Relaxed surfaces of ZrNi4Sn (F-43m)

Miller indices refer to the conventional cell with roughly a = 6.9 Å. A slab's termination, or an adsorbate's site, needn't be the most stable one. Unless it was free, the lattice is the bulk crystal's, which may come from another functional.

A (100) slab (24 Ni, 6 Sn and 6 Zr atoms), relaxed in RPBE:
36
Lattice="6.994 0 0 0 6.994 0 0 0 25.4911" pbc="T T F"
Zr 0 0 7.993
Ni 4.52 0.633 8.533
Ni 6.372 2.482 8.494
Ni 0.622 4.512 8.494
Ni 2.474 6.361 8.533
Sn 2.086 2.076 8.767
Sn 4.908 4.918 8.767
Ni 4.425 2.629 10.019
Ni 2.569 4.365 10.019
Ni 6.156 0.906 10.327
Ni 0.838 6.088 10.327
Zr 3.497 0 10.935
Zr 0 3.497 10.958
Ni 2.661 2.555 11.77
Ni 4.333 4.439 11.77
Ni 0.935 0.815 11.99
Ni 6.059 6.179 11.99
Sn 5.177 1.749 12.746
Sn 1.817 5.246 12.746
Ni 0.935 2.682 13.501
Ni 6.059 4.312 13.501
Ni 2.661 0.942 13.721
Ni 4.333 6.052 13.721
Zr 0 0 14.533
Zr 3.497 3.497 14.556
Ni 6.156 2.591 15.164
Ni 0.838 4.403 15.164
Ni 4.425 0.868 15.472
Ni 2.569 6.126 15.472
Sn 2.086 1.421 16.725
Sn 4.908 5.573 16.725
Ni 6.372 1.015 16.997
Ni 4.52 2.864 16.958
Ni 2.474 4.13 16.958
Ni 0.622 5.979 16.997
Zr 0 3.497 17.498

A (100) slab with Cl added as an adsorbate (1 Cl, 24 Ni, 6 Sn and 6 Zr atoms), relaxed in RPBE with the first 25 atoms held:
37
Lattice="6.994 0 0 0 6.994 0 0 0 25.4911" pbc="T T F"
Zr 0 0 6.743
Ni 6.372 2.482 7.244
Ni 0.622 4.512 7.244
Ni 4.52 0.633 7.283
Ni 2.474 6.361 7.283
Sn 2.086 2.076 7.517
Sn 4.908 4.918 7.517
Ni 4.425 2.629 8.769
Ni 2.569 4.365 8.769
Ni 6.156 0.906 9.077
Ni 0.838 6.088 9.077
Zr 3.497 0 9.685
Zr 0 3.497 9.708
Ni 2.661 2.555 10.52
Ni 4.333 4.439 10.52
Ni 0.935 0.815 10.74
Ni 6.059 6.179 10.74
Sn 5.177 1.749 11.496
Sn 1.817 5.246 11.496
Ni 0.935 2.682 12.251
Ni 6.059 4.312 12.251
Ni 2.661 0.942 12.471
Ni 4.333 6.052 12.471
Zr 0 0 13.283
Zr 3.497 3.497 13.306
Ni 6.157 2.589 13.909
Ni 0.835 4.404 13.91
Ni 4.424 0.866 14.232
Ni 2.569 6.126 14.23
Sn 2.048 1.462 15.389
Sn 4.948 5.53 15.389
Ni 6.376 1.028 15.728
Ni 4.534 2.866 15.692
Ni 2.461 4.127 15.691
Ni 0.618 5.967 15.728
Zr -0.001 3.496 16.504
Cl 0.003 3.503 18.885

A (100) slab with OH added as an adsorbate (1 H, 24 Ni, 1 O, 6 Sn and 6 Zr atoms), relaxed in RPBE with the first 25 atoms held:
38
Lattice="6.994 0 0 0 6.994 0 0 0 25.4911" pbc="T T F"
Zr 0 0 6.743
Ni 6.372 2.482 7.244
Ni 0.622 4.512 7.244
Ni 4.52 0.633 7.283
Ni 2.474 6.361 7.283
Sn 2.086 2.076 7.517
Sn 4.908 4.918 7.517
Ni 4.425 2.629 8.769
Ni 2.569 4.365 8.769
Ni 6.156 0.906 9.077
Ni 0.838 6.088 9.077
Zr 3.497 0 9.685
Zr 0 3.497 9.708
Ni 2.661 2.555 10.52
Ni 4.333 4.439 10.52
Ni 0.935 0.815 10.74
Ni 6.059 6.179 10.74
Sn 5.177 1.749 11.496
Sn 1.817 5.246 11.496
Ni 0.935 2.682 12.251
Ni 6.059 4.312 12.251
Ni 2.661 0.942 12.471
Ni 4.333 6.052 12.471
Zr 0 0 13.283
Zr 3.497 3.497 13.306
Ni 6.157 2.59 13.911
Ni 0.836 4.404 13.911
Ni 4.424 0.867 14.23
Ni 2.57 6.127 14.229
Sn 2.04 1.469 15.381
Sn 4.955 5.525 15.38
Ni 6.372 1.025 15.729
Ni 4.53 2.863 15.692
Ni 2.464 4.132 15.692
Ni 0.622 5.971 15.728
Zr 0.001 3.498 16.549
O 0 3.508 18.491
H 6.989 3.531 19.454
